Relaxed surfaces of Li6Nb2O7 (P-1)

Miller indices refer to the conventional cell with roughly a = 5.2 Å, b = 5.2 Å, c = 5.9 Å, alpha = 87.1°, beta = 71.8°, gamma = 77.7°. A slab's termination, or an adsorbate's site, needn't be the most stable one. Unless it was free, the lattice is the bulk crystal's, which may come from another functional.

A (001) slab (12 Li, 4 Nb and 14 O atoms), relaxed in r2SCAN:
30
Lattice="5.154 0 0 1.2023 5.1135 0 0 0 25.4148" pbc="T T F"
Li 0.65 2.441 7.61
O 4.863 3.98 7.987
Li 3.098 0.7 8.389
O 2.209 2.581 8.644
O 4.796 1.328 8.979
Li 1.428 4.575 8.981
Nb 4.054 3.243 9.519
O 2 0.016 9.93
Nb 1.158 1.927 10.292
O 5.604 3.878 10.769
Li 3.795 0.609 10.877
O 3.038 2.494 11.212
Li 2.056 4.431 11.645
O 0.403 1.249 11.892
Li 4.782 2.941 12.367
Li 2.451 2.239 13.048
O 1.676 3.931 13.523
Li 5.176 0.749 13.77
O 4.194 2.686 14.203
Li 3.437 4.571 14.538
O 1.628 1.302 14.646
Nb 0.92 3.253 15.123
O 4.03 0.05 15.485
Nb 3.179 1.937 15.896
Li 0.651 0.605 16.433
O 2.436 3.852 16.436
O 5.023 2.599 16.771
Li 4.134 4.48 17.026
O 2.37 1.2 17.428
Li 1.428 2.739 17.805
